Relaxed surfaces of Zr2CuSb3 (P-4m2)

Miller indices refer to the conventional cell with roughly a = 3.9 Å, c = 8.7 Å. A slab's termination, or an adsorbate's site, needn't be the most stable one. Unless it was free, the lattice is the bulk crystal's, which may come from another functional.

A (001) slab (2 Cu, 6 Sb and 4 Zr atoms), relaxed in r2SCAN:
12
Lattice="3.9265 0 0 0 3.9265 0 0 0 30.1386" pbc="T T F"
Sb 0 1.963 7.623
Zr 1.963 0 8.49
Cu 0 0 10.691
Sb 1.963 1.963 10.771
Zr 0 1.963 13.027
Sb 1.963 0 14.001
Sb 0 1.963 16.138
Zr 1.963 0 17.111
Cu 0 0 19.448
Sb 1.963 1.963 19.367
Zr 0 1.963 21.648
Sb 1.963 0 22.516
